Relaxed structures from a DFT study of these cases:
- an O vacancy near the interface of amorphous Al2O3 on amorphous In3GaZn2O8
- an O vacancy with 2 N in place of 2 O beside it near the interface of amorphous Al2O3 on amorphous In3GaZn2O8

They can include metastable forms and reference structures, such as a clean host or a free molecule. Learned potentials proposed many of the starting structures, and made any amorphous part.

A periodic cell (Al52Ga10In30O157Zn20, charge +2), relaxed in r2SCAN:
269
Lattice="11 0 0 0 11 0 0 0 26.1985" pbc="T T T"
O 0.34 10.066 0.216
O 7.544 9.472 0.255
In 8.238 3.511 0.414
In 2.556 3.745 0.636
O 5.545 7.149 0.615
Zn 6.942 0.236 0.813
Zn 3.609 0.335 0.774
O 9.231 5.175 1.012
Ga 5.732 5.264 1.045
In 3.476 7.447 1.106
In 9.403 9.117 1.083
O 5.988 3.192 1.161
O 1.328 7.73 1.176
O 3.856 5.211 1.42
In 0.091 6.033 1.422
Zn 0.055 2.439 1.625
O 9.192 2.232 1.719
O 3.279 9.67 1.736
O 3.303 2.042 1.905
Zn 1.345 9.717 1.954
O 1.046 3.986 2.284
O 5.852 0.109 2.436
O 9.439 7.494 2.409
O 0.867 0.794 2.556
O 8.852 10.531 2.572
Zn 8.454 5.736 2.704
In 5.33 2.122 2.796
O 6.524 5.624 2.761
O 3.974 7.255 3.171
Ga 2.342 1.546 3.449
Zn 4.117 5.178 3.409
Ga 10.328 0.115 3.493
Zn 8.882 2.744 3.531
In 4.306 9.474 3.547
O 0.566 6.519 3.632
O 0.229 9.447 3.616
O 7.17 1.983 3.931
O 9.442 4.521 4.019
Ga 10.188 7.747 4.109
In 7.271 10.709 4.13
O 4.694 3.52 4.227
O 6.153 8.941 4.247
O 3.565 0.391 4.259
In 0.641 4.445 4.328
Zn 2.323 7.123 4.252
In 6.387 6.891 4.548
O 10.059 1.516 4.616
O 2.648 5.299 4.83
O 1.772 2.577 4.87
O 8.524 7.133 5.006
O 2.959 8.72 5.183
Zn 1.187 9.482 5.326
In 6.342 2.882 5.623
O 8.839 10.175 5.563
O 6.839 4.991 5.69
O 10.835 8.117 5.899
Zn 4.32 0.527 6.017
O 6.366 0.529 5.983
In 8.945 5.039 6.043
In 3.183 3.848 6.118
O 0.085 4.819 6.349
O 5.182 6.949 6.287
In 9.14 1.052 6.457
Zn 1.188 1.548 6.461
O 4.554 2.379 6.644
O 8.178 2.976 6.758
In 8.848 8.426 6.8
O 1.318 10.632 6.813
Zn 0.382 6.576 7.042
In 3.868 8.271 7.068
Zn 5.847 5.469 7.311
O 10.675 1.72 7.605
O 4.309 10.326 7.592
O 2.123 2.838 7.672
O 9.348 6.478 7.65
O 1.766 7.793 7.849
O 7.162 8.811 7.975
In 6.411 10.816 7.994
O 4.171 4.72 8.097
Ga 0.902 9.504 8.164
O 8.322 0.591 8.386
In 3.978 2.58 8.704
In 7.776 2.79 8.839
O 10.152 9.236 8.806
O 6.834 4.849 8.941
O 5.93 1.733 8.967
In 0.394 3.033 8.975
Zn 8.655 5.621 9.231
O 4.345 8.048 9.193
O 9.494 3.876 9.643
Zn 2.288 7.553 9.762
In 6.54 8.135 9.816
O 1.757 9.733 9.803
In 3.871 10.148 9.75
O 3.235 1.132 10.037
In 4.835 5.243 10.038
In 9.313 0.081 10.112
O 1.837 3.693 10.328
Ga 10.14 8.087 10.322
O 5.981 10.149 10.258
O 8.496 7.213 10.413
O 10.804 1.454 10.485
O 0.527 6.94 10.553
Zn 1.456 0.497 10.681
O 4.638 3.304 10.757
O 7.984 1.701 10.878
Zn 6.026 1.882 10.979
O 3.202 6.355 11.012
O 6.014 6.556 11.176
O 9.856 9.525 11.541
Ga 3.001 2.754 11.565
In 1.417 5.304 11.634
In 9.405 2.94 11.726
O 3.616 9.508 11.941
Zn 7.863 6.372 12.138
In 4.478 7.542 12.253
Zn 5.492 10.381 12.257
O 2.071 1.337 12.352
O 10.844 4.188 12.441
O 7.926 4.467 12.534
O 5.343 1.23 12.677
O 2.924 4.175 12.761
O 6.145 8.697 12.791
Ga 9.893 8.919 13.309
O 9.989 1.546 13.402
O 8.615 7.564 13.528
In 2.407 9.432 13.617
Ga 0.833 1.429 13.671
O 0.597 8.302 13.736
O 3.397 7.384 13.996
Al 0.077 4.24 14.168
Al 7.896 4.198 14.248
Zn 3.201 5.309 14.165
O 1.127 5.622 14.212
Ga 6.047 1.444 14.318
O 7.538 2.504 14.567
In 7.095 8.676 14.6
O 1.271 10.901 14.576
O 0.98 2.88 14.771
O 9.369 9.918 14.818
O 9.517 4.611 14.934
O 6.478 10.692 14.87
Al 0.748 7.099 15.043
In 9.136 1.097 15.287
O 7.208 5.539 15.266
O 3.053 9.355 15.649
O 4.01 5.743 15.891
Al 8.898 6.038 15.929
O 10.187 7.267 15.87
Al 3.646 7.644 15.92
O 5.609 7.657 15.909
O 5.255 1.589 16.03
O 1.929 6.925 16.31
Al 9.738 8.972 16.329
Al 1.823 10.501 16.279
O 2.925 3.528 16.429
Al 5.74 5.82 16.359
Al 6.196 0.141 16.603
Al 1.238 2.662 16.568
O 8.045 8.404 16.59
O 10.371 2.112 16.7
Al 2.315 5.183 16.774
O 7.941 0.379 16.917
O 2.019 1.119 16.892
O 0.271 9.709 16.937
Al 4.469 2.887 16.996
O 0.589 4.351 17.064
O 5.712 4.167 17.18
O 5.467 9.783 17.405
Al 9.797 3.623 17.459
O 8.845 5.164 17.456
Al 6.502 8.222 17.494
O 8.042 2.901 17.865
O 6.596 6.385 17.931
O 3.861 7.736 17.885
Al 7.239 4.461 18.098
O 2.583 10.228 18.187
Al 7.952 1.275 18.445
Al 4.073 9.385 18.401
O 4.166 2.03 18.485
O 2.52 5.316 18.51
Al 2.506 1.123 18.736
Al 0.817 9.628 18.685
O 1.401 2.594 18.803
Al 2.69 6.976 18.989
O 6.422 0.612 19.073
O 10.181 3.518 19.238
Al 1.087 4.391 19.158
O 1.311 8.017 19.187
O 6.8 8.527 19.239
O 10.131 9.115 19.279
O 9.334 0.921 19.459
O 0.003 5.775 19.467
O 0.8 0.228 19.558
Al 10.885 1.875 19.585
Al 7.187 6.8 19.705
O 7.483 4.776 19.854
Al 10.64 7.459 19.938
Al 5.045 1.554 19.981
Al 9.407 5.066 20.015
O 8.895 6.835 20.059
O 4.509 9.36 20.162
Al 6.353 9.963 20.314
Al 9.465 10.359 20.299
O 3.326 0.872 20.42
O 3.401 6.803 20.586
O 1.806 4.328 20.934
O 5.896 6.395 20.87
O 5.91 2.841 20.961
O 7.945 10.219 21.07
O 0.438 1.914 21.303
Al 6.099 4.644 21.334
Al 4.804 7.763 21.339
O 5.571 0.375 21.357
Al 0.945 0.2 21.496
Al 3.766 10.475 21.507
O 0.126 7.439 21.649
O 2.05 9.822 21.552
O 9.816 4.651 21.674
Al 2.919 5.511 21.675
O 10.399 10.412 21.761
O 6.157 8.793 21.963
Al 1.355 3.107 22.13
O 4.34 4.575 22.207
Al 6.495 1.68 22.312
Al 1.676 8.168 22.413
Al 0.093 5.77 22.569
O 3.606 8.311 22.604
O 8.155 2.289 22.698
Al 7.537 9.58 22.672
O 7.157 4.858 22.831
O 1.871 6.323 22.837
O 2.75 2.418 23.019
Al 8.784 4.083 22.995
O 3.974 10.931 23.299
O 1.007 0.424 23.445
O 0.627 4.064 23.363
Al 4.128 3.405 23.524
O 8.953 8.902 23.492
Al 10.425 10 23.459
O 7.001 0.087 23.564
O 5.571 2.39 23.689
O 9.805 5.886 23.817
Al 2.64 0.867 23.897
O 0.72 8.812 23.881
O 4.973 6.439 24.05
Al 6.518 5.762 24.238
Al 4.11 7.905 24.229
Al 8.534 1.512 24.277
Al 9.214 7.379 24.447
Al 5.394 10.798 24.365
O 9.818 0.326 24.587
O 9.317 3.35 24.615
O 5.355 9.093 24.828
O 7.517 7.11 24.855
Al 0.038 3.868 24.987
O 3.992 3.39 25.305
Al 0.517 0.612 25.378
O 2.785 8.036 25.361
O 2.334 0.618 25.571
Al 5.669 2.586 25.596
O 6.559 4.595 25.573
Al 0.993 8.403 25.639
O 7.44 1.778 25.664
O 5.172 0.763 25.84
O 10.237 7.767 25.824
Al 6.519 8.21 25.84
O 0.45 2.342 25.87
O 1.001 4.966 25.982

A periodic cell (Al52Ga10In30O157Zn20, charge +1, net moment 1 μB), relaxed in r2SCAN:
269
Lattice="11 0 0 0 11 0 0 0 26.1985" pbc="T T T"
O 0.327 10.055 0.209
O 7.535 9.461 0.258
In 8.205 3.519 0.4
O 5.415 7.114 0.366
In 2.537 3.713 0.623
Zn 3.613 0.317 0.746
Zn 6.939 0.243 0.783
O 9.173 5.201 0.956
Ga 5.687 5.269 0.976
O 6.006 3.222 1.103
In 3.415 7.433 1.115
In 9.396 9.103 1.097
O 1.285 7.718 1.157
O 3.826 5.197 1.39
In 0.064 6.003 1.431
Zn 0.042 2.386 1.634
O 9.173 2.236 1.681
O 3.267 9.656 1.715
O 3.291 2.021 1.874
Zn 1.333 9.724 1.961
O 1.017 3.959 2.263
O 5.847 0.124 2.386
O 9.44 7.47 2.4
O 0.863 0.772 2.57
O 8.855 10.529 2.564
O 6.491 5.702 2.658
Zn 8.426 5.726 2.689
In 5.341 2.129 2.751
O 3.951 7.245 3.146
Zn 4.128 5.175 3.397
Ga 10.317 0.078 3.539
Ga 2.348 1.539 3.454
Zn 8.878 2.729 3.514
O 0.566 6.493 3.611
O 0.228 9.419 3.615
In 4.278 9.46 3.551
O 7.165 1.972 3.908
O 9.424 4.519 3.984
Ga 10.188 7.716 4.112
In 7.26 10.711 4.124
O 3.567 0.378 4.25
O 4.718 3.514 4.168
O 6.154 8.933 4.17
In 0.64 4.418 4.316
Zn 2.315 7.104 4.278
In 6.395 6.895 4.547
O 10.054 1.524 4.603
O 2.655 5.275 4.804
O 1.782 2.571 4.876
O 8.523 7.132 4.997
O 2.948 8.709 5.185
Zn 1.177 9.468 5.348
O 8.86 10.178 5.537
In 6.326 2.88 5.602
O 6.831 4.995 5.656
O 10.837 8.089 5.892
Zn 4.316 0.522 6.021
O 6.356 0.508 5.973
In 8.941 5.018 6.037
In 3.152 3.893 6.184
O 0.088 4.82 6.315
O 5.159 6.941 6.259
In 9.147 1.053 6.463
Zn 1.195 1.558 6.489
O 4.534 2.389 6.611
O 8.153 2.972 6.743
In 8.86 8.423 6.816
O 1.244 10.631 6.826
Zn 0.371 6.559 7.067
In 3.861 8.259 7.091
Zn 5.855 5.483 7.306
O 10.656 1.821 7.576
O 9.344 6.45 7.643
O 4.293 10.324 7.6
O 2.129 2.829 7.716
O 1.758 7.772 7.863
O 7.152 8.783 7.967
In 6.417 10.794 8
O 4.172 4.718 8.084
Ga 0.886 9.479 8.183
O 8.338 0.582 8.39
In 4.01 2.557 8.696
In 7.781 2.785 8.839
O 10.14 9.187 8.814
O 6.827 4.854 8.934
O 5.943 1.708 8.962
In 0.394 3.025 9.034
Zn 8.651 5.621 9.245
O 4.341 8.021 9.196
O 9.482 3.875 9.678
Zn 2.277 7.525 9.795
In 6.534 8.112 9.837
O 1.751 9.719 9.809
In 3.867 10.129 9.771
In 4.835 5.246 10.049
O 3.218 1.136 10.06
In 9.27 0.065 10.162
O 5.994 10.14 10.25
O 1.817 3.689 10.396
O 8.496 7.187 10.448
Ga 10.148 8.056 10.353
O 10.789 1.435 10.499
O 0.538 6.911 10.604
Zn 1.426 0.453 10.701
O 4.654 3.284 10.721
O 7.983 1.716 10.903
Zn 6.037 1.887 11.006
O 3.212 6.335 11.046
O 6.005 6.542 11.235
Ga 3.011 2.677 11.524
O 9.843 9.497 11.569
In 9.393 2.977 11.758
In 1.482 5.295 11.755
O 3.634 9.501 11.922
Zn 7.842 6.363 12.185
Zn 5.486 10.367 12.236
O 2.071 1.274 12.374
In 4.458 7.494 12.351
O 10.837 4.219 12.508
O 7.97 4.472 12.645
O 5.375 1.207 12.716
O 3.044 4.08 12.752
O 6.134 8.702 12.831
Ga 9.901 8.866 13.328
O 10.011 1.593 13.444
O 8.598 7.537 13.598
In 2.443 9.5 13.634
Ga 0.844 1.435 13.692
O 0.629 8.304 13.69
O 3.322 7.554 14.029
Al 0.048 4.251 14.235
O 1.211 5.552 14.265
Ga 6.062 1.401 14.375
Al 7.926 4.189 14.361
Zn 3.098 4.464 14.515
O 7.551 2.485 14.613
In 7.097 8.743 14.622
O 1.253 10.914 14.622
O 1.058 2.913 14.776
O 9.369 9.888 14.833
Al 0.859 7.102 14.981
O 6.529 10.722 15.029
O 9.536 4.577 15.118
In 9.158 1.085 15.3
O 7.211 5.537 15.333
O 3.109 9.434 15.714
O 10.294 7.283 15.822
O 3.991 5.764 15.852
Al 3.644 7.677 15.866
O 5.617 7.67 15.915
Al 8.84 6.253 16.003
O 5.236 1.613 16.058
Al 5.701 5.828 16.349
O 1.945 7.008 16.339
Al 9.805 8.953 16.322
Al 1.847 10.527 16.312
O 2.963 3.595 16.367
Al 1.243 2.675 16.602
O 8.127 8.181 16.588
O 10.43 2.162 16.693
Al 6.25 0.262 16.821
Al 2.333 5.309 16.821
O 2.066 1.155 16.902
O 8.092 0.333 16.952
Al 4.487 2.896 17.034
O 0.301 9.721 16.968
O 0.66 4.407 17.07
O 5.702 4.179 17.186
Al 9.835 3.762 17.313
O 8.896 5.32 17.52
Al 6.502 8.194 17.494
O 5.544 9.785 17.457
O 8.128 3.011 17.637
O 6.568 6.36 17.939
O 3.902 7.732 17.918
Al 7.274 4.518 18.024
O 2.589 10.248 18.216
Al 8.038 1.43 18.336
Al 4.095 9.399 18.374
O 4.048 2.145 18.535
O 6.355 1.012 18.639
O 2.562 5.356 18.558
Al 0.859 9.616 18.71
Al 2.494 1.139 18.766
O 1.389 2.62 18.786
O 10.168 3.552 19.15
Al 1.102 4.415 19.142
Al 2.8 7.004 19.105
O 6.801 8.463 19.242
O 1.373 8.014 19.266
O 10.164 9.111 19.283
O 0.763 0.261 19.529
O 9.275 0.977 19.488
Al 10.848 1.918 19.533
O 0.032 5.79 19.482
Al 7.193 6.758 19.691
O 7.504 4.723 19.807
Al 5.071 1.55 19.895
Al 10.645 7.46 19.946
Al 9.421 5.061 19.954
O 8.898 6.821 20.059
O 4.491 9.401 20.121
Al 9.423 10.363 20.248
O 3.347 0.829 20.431
Al 6.272 9.701 20.447
O 3.487 6.754 20.721
O 5.903 2.834 20.935
O 1.791 4.304 20.934
O 5.97 6.324 20.905
O 7.934 10.044 21.01
O 5.783 0.375 21.138
O 0.377 1.936 21.267
Al 6.168 4.581 21.279
Al 3.636 10.321 21.441
Al 0.865 0.221 21.45
O 1.909 9.796 21.48
O 9.824 4.64 21.632
Al 2.892 5.445 21.713
O 0.077 7.437 21.672
O 10.311 10.462 21.747
Al 4.886 7.449 21.791
O 6.141 8.741 22.038
Al 1.305 3.093 22.117
Al 6.547 1.65 22.221
O 4.33 4.537 22.254
Al 1.623 8.163 22.403
Al 0.06 5.765 22.546
O 3.524 8.454 22.609
O 8.174 2.307 22.672
Al 7.57 9.562 22.668
O 7.162 4.835 22.805
O 1.844 6.32 22.834
O 2.693 2.381 22.988
Al 8.81 4.117 22.991
O 4.001 10.958 23.167
O 0.976 0.404 23.392
O 0.601 4.062 23.359
Al 10.42 10.018 23.438
O 7.026 0.08 23.499
Al 4.113 3.294 23.473
O 8.964 8.9 23.503
O 5.553 2.274 23.63
O 5.051 6.715 23.567
Al 2.623 0.807 23.817
O 9.734 5.867 23.772
O 0.704 8.821 23.878
Al 6.464 5.809 24.125
Al 4.07 8.055 24.236
Al 8.557 1.542 24.252
Al 5.4 10.898 24.285
Al 9.184 7.366 24.436
O 9.821 0.339 24.581
O 9.328 3.341 24.613
O 7.46 7.136 24.794
O 5.332 9.191 24.818
Al 0.05 3.83 24.992
O 3.97 3.356 25.25
O 2.754 8.005 25.349
Al 0.528 0.584 25.369
O 6.416 4.633 25.447
O 2.35 0.524 25.494
Al 5.659 2.596 25.548
O 7.429 1.798 25.613
Al 0.955 8.393 25.635
O 5.164 0.786 25.808
O 10.205 7.753 25.806
Al 6.491 8.254 25.797
O 0.5 2.313 25.865
O 0.981 4.955 25.975

A periodic cell (Al52Ga10In30O157Zn20), relaxed in r2SCAN:
269
Lattice="11 0 0 0 11 0 0 0 26.1985" pbc="T T T"
O 7.548 9.476 0.238
O 0.348 10.067 0.195
In 8.218 3.52 0.428
In 2.551 3.744 0.645
O 5.535 7.151 0.602
Zn 3.614 0.344 0.782
Zn 6.983 0.251 0.83
O 9.229 5.187 0.985
Ga 5.724 5.264 1.046
In 3.464 7.452 1.103
In 9.404 9.115 1.092
O 5.973 3.183 1.153
O 1.317 7.728 1.158
O 3.849 5.216 1.411
In 0.099 6.014 1.437
Zn 0.047 2.417 1.637
O 9.179 2.243 1.715
O 3.275 9.673 1.723
O 3.292 2.047 1.895
Zn 1.34 9.728 1.955
O 1.031 3.983 2.272
O 5.86 0.122 2.413
O 9.442 7.488 2.4
O 8.853 10.55 2.549
O 0.86 0.784 2.567
O 6.53 5.626 2.739
Zn 8.46 5.734 2.7
In 5.319 2.123 2.812
O 3.964 7.261 3.154
Zn 4.131 5.202 3.415
Ga 10.311 0.096 3.539
Ga 2.341 1.543 3.451
Zn 8.882 2.753 3.54
In 4.308 9.477 3.544
O 0.573 6.511 3.613
O 0.225 9.435 3.602
O 7.166 1.996 3.926
O 9.449 4.535 4.01
Ga 10.194 7.734 4.109
In 7.271 10.724 4.135
O 3.618 0.426 4.233
O 4.707 3.544 4.222
O 6.171 8.945 4.201
In 0.649 4.44 4.336
Zn 2.326 7.131 4.27
O 10.063 1.54 4.61
In 6.41 6.901 4.555
O 2.647 5.303 4.816
O 1.79 2.587 4.862
O 8.537 7.146 5.002
O 2.97 8.743 5.16
Zn 1.187 9.476 5.327
O 8.893 10.195 5.514
In 6.357 2.901 5.634
O 6.849 5.011 5.686
O 10.856 8.104 5.882
Zn 4.339 0.543 6.02
O 6.399 0.54 5.99
In 3.206 3.883 6.135
In 8.957 5.049 6.053
O 5.164 6.958 6.263
O 0.098 4.825 6.353
In 9.139 1.065 6.467
Zn 1.226 1.546 6.454
O 4.568 2.392 6.642
O 8.198 3.002 6.764
In 8.88 8.456 6.811
O 1.352 10.634 6.798
Zn 0.395 6.584 7.072
In 3.879 8.303 7.072
Zn 5.866 5.514 7.316
O 10.703 1.705 7.582
O 9.365 6.493 7.644
O 4.319 10.358 7.596
O 2.137 2.852 7.664
O 1.786 7.815 7.837
O 7.167 8.84 7.946
In 6.424 10.852 8.024
O 4.189 4.73 8.092
Ga 0.91 9.525 8.167
O 8.336 0.641 8.413
In 3.983 2.604 8.717
O 10.16 9.237 8.787
In 7.79 2.825 8.86
In 0.385 3.044 8.937
O 6.859 4.881 8.941
O 5.928 1.77 8.994
Zn 8.678 5.664 9.242
O 4.354 8.079 9.202
O 9.537 3.929 9.668
Zn 2.344 7.584 9.751
In 6.572 8.163 9.813
O 1.764 9.768 9.802
In 3.876 10.188 9.759
In 4.886 5.271 10.034
O 3.225 1.176 10.072
In 9.256 0.112 10.206
O 1.833 3.655 10.314
Ga 10.176 8.119 10.322
O 5.993 10.181 10.27
O 8.538 7.235 10.443
O 10.781 1.505 10.502
O 0.573 6.963 10.505
Zn 1.422 0.516 10.68
O 4.633 3.35 10.806
O 7.989 1.796 10.917
Zn 6.042 1.962 11.017
O 3.239 6.355 11.018
O 6.055 6.57 11.213
In 1.427 5.301 11.51
Ga 2.996 2.739 11.575
O 9.954 9.508 11.608
In 9.473 3.023 11.737
O 3.616 9.514 11.957
Zn 7.88 6.379 12.148
Zn 5.494 10.415 12.246
In 4.507 7.567 12.253
O 2.053 1.325 12.373
O 10.877 4.357 12.552
O 7.965 4.473 12.569
O 5.317 1.266 12.697
O 2.8 4.166 12.789
O 6.155 8.74 12.821
Ga 9.926 8.842 13.347
O 9.969 1.558 13.399
O 8.623 7.516 13.603
In 2.381 9.381 13.608
Ga 0.806 1.38 13.676
O 0.611 8.154 13.814
O 3.395 7.377 14.006
Zn 3.262 5.341 14.1
Ga 6.036 1.469 14.327
Al 0.134 4.228 14.269
Al 7.921 4.192 14.274
O 7.536 2.51 14.613
In 7.115 8.693 14.61
O 1.216 10.833 14.572
O 0.932 2.792 14.824
O 1.262 5.456 14.798
O 9.38 9.883 14.843
O 6.504 10.722 14.871
O 9.536 4.596 14.993
Al 0.767 7.094 15.226
In 9.123 1.074 15.285
O 7.207 5.509 15.311
O 3.087 9.381 15.642
O 3.988 5.745 15.88
O 5.611 7.65 15.911
Al 3.667 7.665 15.932
O 5.24 1.595 16.047
Al 8.889 6.015 15.973
O 10.177 7.249 15.988
Al 1.812 10.473 16.265
O 2.882 3.503 16.441
Al 5.715 5.809 16.368
Al 9.714 8.97 16.377
O 1.969 7.071 16.478
Al 6.191 0.146 16.591
Al 1.213 2.617 16.617
Al 2.228 5.186 16.642
O 8.021 8.422 16.624
O 10.335 2.055 16.753
O 7.932 0.362 16.938
O 2.012 1.077 16.903
Al 4.426 2.885 17.008
O 0.271 9.692 16.954
O 0.527 4.29 17.143
O 5.671 4.164 17.207
O 5.464 9.799 17.409
Al 9.761 3.582 17.482
O 8.824 5.138 17.503
Al 6.469 8.216 17.502
O 7.998 2.88 17.886
O 6.585 6.375 17.941
O 3.943 7.737 17.911
Al 7.206 4.446 18.111
O 2.579 10.203 18.215
O 2.492 5.299 18.421
Al 4.082 9.389 18.414
Al 7.939 1.253 18.46
O 4.15 2.008 18.498
Al 2.494 1.092 18.747
Al 0.819 9.608 18.695
O 1.383 2.556 18.803
Al 2.679 6.955 18.899
O 6.415 0.596 19.109
Al 1.077 4.379 19.091
O 1.305 7.997 19.197
O 6.78 8.521 19.249
O 10.142 3.482 19.263
O 10.121 9.096 19.279
O 9.319 0.897 19.476
O 10.991 5.752 19.466
O 0.786 0.205 19.572
Al 10.868 1.855 19.594
Al 7.173 6.793 19.701
O 7.457 4.762 19.867
Al 10.634 7.437 19.929
Al 5.032 1.544 19.995
Al 9.393 5.046 20
O 8.883 6.819 20.046
O 4.503 9.364 20.173
Al 6.345 9.962 20.322
Al 9.46 10.336 20.308
O 3.308 0.863 20.439
O 3.392 6.788 20.525
O 1.805 4.305 20.894
O 5.887 6.391 20.872
O 5.898 2.83 20.968
O 7.939 10.2 21.08
O 0.43 1.901 21.309
Al 6.09 4.638 21.33
Al 4.783 7.755 21.308
O 5.554 0.368 21.373
Al 0.941 0.189 21.506
Al 3.756 10.465 21.518
Al 2.906 5.503 21.619
O 0.097 7.435 21.646
O 2.041 9.807 21.554
O 9.797 4.652 21.668
O 10.395 10.401 21.768
O 6.139 8.78 21.964
Al 1.353 3.108 22.11
O 4.325 4.575 22.185
Al 6.486 1.67 22.325
Al 1.66 8.153 22.399
Al 0.074 5.764 22.555
O 3.594 8.279 22.587
O 8.146 2.286 22.698
Al 7.514 9.57 22.68
O 7.144 4.856 22.83
O 1.858 6.305 22.792
O 2.746 2.425 23.011
Al 8.773 4.087 22.993
O 0.614 4.058 23.348
O 3.959 10.918 23.306
O 1.014 0.418 23.445
Al 4.119 3.421 23.52
O 8.937 8.896 23.491
Al 10.41 9.986 23.465
O 6.978 0.079 23.559
O 5.56 2.401 23.685
O 9.79 5.883 23.808
Al 2.641 0.88 23.9
O 0.71 8.798 23.869
O 4.953 6.414 24.052
Al 6.505 5.757 24.24
Al 4.103 7.888 24.217
Al 8.55 1.538 24.284
Al 9.201 7.374 24.448
Al 5.383 10.787 24.37
O 9.815 0.328 24.575
O 9.311 3.35 24.605
O 7.501 7.11 24.845
O 5.349 9.079 24.814
Al 0.035 3.863 24.983
O 3.982 3.394 25.297
O 2.777 8.031 25.343
Al 0.519 0.611 25.374
O 2.335 0.641 25.573
Al 5.657 2.58 25.596
O 6.554 4.593 25.569
Al 0.985 8.401 25.634
O 7.439 1.78 25.657
O 5.162 0.765 25.828
O 10.225 7.78 25.81
Al 6.515 8.213 25.842
O 0.426 2.336 25.864
O 1 4.964 25.967
